Relaxed crystal structures

Sc3In5O12 (Ia-3d), relaxed in r2SCAN:
{"group": "Ia-3d", "cell": {"a": 12.673}, "sites": [["Sc", "24c", 0.125, 0, 0.25], ["In", "16a", 0, 0, 0], ["In", "24d", 0.375, 0, 0.25], ["O", "96h", 0.019, 0.0697, 0.6535]]}

Y3In5O12 (Ia-3d), relaxed in r2SCAN:
{"group": "Ia-3d", "cell": {"a": 13.003}, "sites": [["Y", "24c", 0.125, 0, 0.25], ["In", "16a", 0, 0, 0], ["In", "24d", 0.375, 0, 0.25], ["O", "96h", 0.0207, 0.0639, 0.6525]]}

Lu3In5O12 (Ia-3d), relaxed in r2SCAN:
{"group": "Ia-3d", "cell": {"a": 12.889}, "sites": [["Lu", "24c", 0.125, 0, 0.25], ["In", "16a", 0, 0, 0], ["In", "24d", 0.375, 0, 0.25], ["O", "96h", 0.02, 0.0659, 0.653]]}
